Relaxed surfaces of Fe3Se4 (Fd-3m)

Miller indices refer to the conventional cell with roughly a = 10.4 Å. A slab's termination, or an adsorbate's site, needn't be the most stable one. Unless it was free, the lattice is the bulk crystal's, which may come from another functional.

A (111) slab with H added as an adsorbate (24 Fe, 1 H and 32 Se atoms, net moment 30.2 μB), relaxed in r2SCAN with the first 31 atoms held:
57
Lattice="7.3825 0 0 0 12.7868 0 0 0 26.1956" pbc="T T F"
Se 3.605 2.041 6.857
Se 0.037 2.066 6.889
Se 5.5 5.372 6.927
Se 7.296 8.535 7.105
Se 3.511 8.46 7.174
Se 1.679 11.619 7.163
Se 1.822 5.407 7.285
Se 5.63 11.674 7.278
Fe 1.827 0.98 8.015
Fe 5.503 1.174 7.98
Fe 3.745 4.143 7.974
Fe 7.277 4.178 7.983
Fe 5.48 7.505 8.028
Fe 3.6 10.622 7.956
Fe 1.454 9.35 8.646
Fe 1.846 5.328 9.587
Fe 5.537 11.721 9.587
Se 1.846 1.066 10.428
Se 5.537 1.148 10.37
Se 3.763 4.221 10.37
Se 7.311 4.221 10.37
Se 1.846 7.541 10.37
Se 5.537 7.459 10.428
Se 0.071 10.615 10.37
Se 3.62 10.615 10.37
Fe 0 2.131 11.848
Fe 3.691 2.131 11.848
Fe 5.537 5.328 11.848
Fe 0 8.525 11.848
Fe 3.691 8.525 11.848
Fe 1.846 11.721 11.848
Se 0.063 0.029 13.294
Se 3.668 0.005 13.275
Se 1.853 3.13 13.346
Se 5.548 3.21 13.262
Se 0.004 6.401 13.291
Se 3.812 6.464 13.326
Se 5.52 9.456 13.341
Se 1.833 9.594 13.265
Fe 1.922 5.339 14.081
Fe 5.556 11.669 14.074
H 6.149 1.36 14.991
Fe 5.174 7.669 15.118
Fe 3.578 0.07 15.663
Fe 7.181 0.358 15.668
Fe 5.682 3.08 15.701
Fe 7.346 6.424 15.703
Fe 1.749 9.571 15.652
Fe 1.805 3.134 15.752
Se 5.459 5.317 16.42
Se 2.013 5.419 16.396
Se 5.463 11.619 16.391
Se 7.187 8.575 16.528
Se 1.659 11.807 16.547
Se 3.59 8.561 16.58
Se 3.749 2.184 16.77
Se 0.072 2.251 17.091

A (111) slab with H added as an adsorbate (24 Fe, 1 H and 32 Se atoms, net moment 29 μB), relaxed in r2SCAN with the first 31 atoms held:
57
Lattice="7.3825 0 0 0 12.7868 0 0 0 26.1956" pbc="T T F"
Se 3.605 2.041 6.857
Se 0.037 2.066 6.889
Se 5.5 5.372 6.927
Se 7.296 8.535 7.105
Se 3.511 8.46 7.174
Se 1.679 11.619 7.163
Se 1.822 5.407 7.285
Se 5.63 11.674 7.278
Fe 1.827 0.98 8.015
Fe 5.503 1.174 7.98
Fe 3.745 4.143 7.974
Fe 7.277 4.178 7.983
Fe 5.48 7.505 8.028
Fe 3.6 10.622 7.956
Fe 1.454 9.35 8.646
Fe 1.846 5.328 9.587
Fe 5.537 11.721 9.587
Se 1.846 1.066 10.428
Se 5.537 1.148 10.37
Se 3.763 4.221 10.37
Se 7.311 4.221 10.37
Se 1.846 7.541 10.37
Se 5.537 7.459 10.428
Se 0.071 10.615 10.37
Se 3.62 10.615 10.37
Fe 0 2.131 11.848
Fe 3.691 2.131 11.848
Fe 5.537 5.328 11.848
Fe 0 8.525 11.848
Fe 3.691 8.525 11.848
Fe 1.846 11.721 11.848
Se 5.51 3.169 13.226
Se 1.866 3.285 13.183
Se 1.864 9.539 13.202
Se 3.541 0.051 13.315
Se 3.745 6.401 13.331
Se 7.233 12.748 13.28
Se 7.256 6.426 13.416
Se 5.57 9.531 13.438
Fe 1.838 5.317 14.548
Fe 0.304 2.258 14.68
Fe 2.11 11.443 14.747
Fe 5.164 11.758 14.661
Fe 3.964 8.303 15.162
Fe 7.163 8.396 15.16
Fe 5.372 5.868 15.262
Fe 5.318 3.12 15.573
Fe 0.131 12.743 15.696
Se 1.871 7.402 16.036
Se 7.258 4.294 16.177
Se 3.829 10.57 16.246
Se 3.616 4.524 16.299
Se 0.359 10.514 16.267
Se 5.496 0.9 16.374
Se 1.912 1.337 16.482
Se 5.621 7.642 16.799
H 1.197 1.784 17.694

A (111) slab (24 Fe and 32 Se atoms, net moment 31.3 μB), relaxed in r2SCAN with the first 31 atoms held:
56
Lattice="7.3825 0 0 0 12.7868 0 0 0 26.1956" pbc="T T F"
Se 3.605 2.041 6.857
Se 0.037 2.066 6.889
Se 5.5 5.372 6.927
Se 7.296 8.535 7.105
Se 3.511 8.46 7.174
Se 1.679 11.619 7.163
Se 1.822 5.407 7.285
Se 5.63 11.674 7.278
Fe 1.827 0.98 8.015
Fe 5.503 1.174 7.98
Fe 3.745 4.143 7.974
Fe 7.277 4.178 7.983
Fe 5.48 7.505 8.028
Fe 3.6 10.622 7.956
Fe 1.454 9.35 8.646
Fe 1.846 5.328 9.587
Fe 5.537 11.721 9.587
Se 1.846 1.066 10.428
Se 5.537 1.148 10.37
Se 3.763 4.221 10.37
Se 7.311 4.221 10.37
Se 1.846 7.541 10.37
Se 5.537 7.459 10.428
Se 0.071 10.615 10.37
Se 3.62 10.615 10.37
Fe 0 2.131 11.848
Fe 3.691 2.131 11.848
Fe 5.537 5.328 11.848
Fe 0 8.525 11.848
Fe 3.691 8.525 11.848
Fe 1.846 11.721 11.848
Se 0.025 0.02 13.299
Se 3.635 0.024 13.296
Se 1.852 3.152 13.304
Se 5.54 3.196 13.284
Se 7.368 6.407 13.29
Se 3.803 6.469 13.329
Se 5.515 9.473 13.333
Se 1.835 9.597 13.28
Fe 1.907 5.35 14.077
Fe 5.519 11.682 14.07
Fe 5.164 7.698 15.108
Fe 0.03 0.104 15.694
Fe 3.59 0.083 15.684
Fe 1.825 3.105 15.696
Fe 5.53 3.28 15.685
Fe 7.317 6.423 15.704
Fe 1.794 9.542 15.674
Se 1.97 5.385 16.392
Se 5.5 11.619 16.38
Se 5.4 5.433 16.526
Se 7.208 8.58 16.52
Se 3.602 8.52 16.624
Se 1.803 11.689 16.741
Se 3.732 2.191 16.79
Se 7.317 2.21 16.816
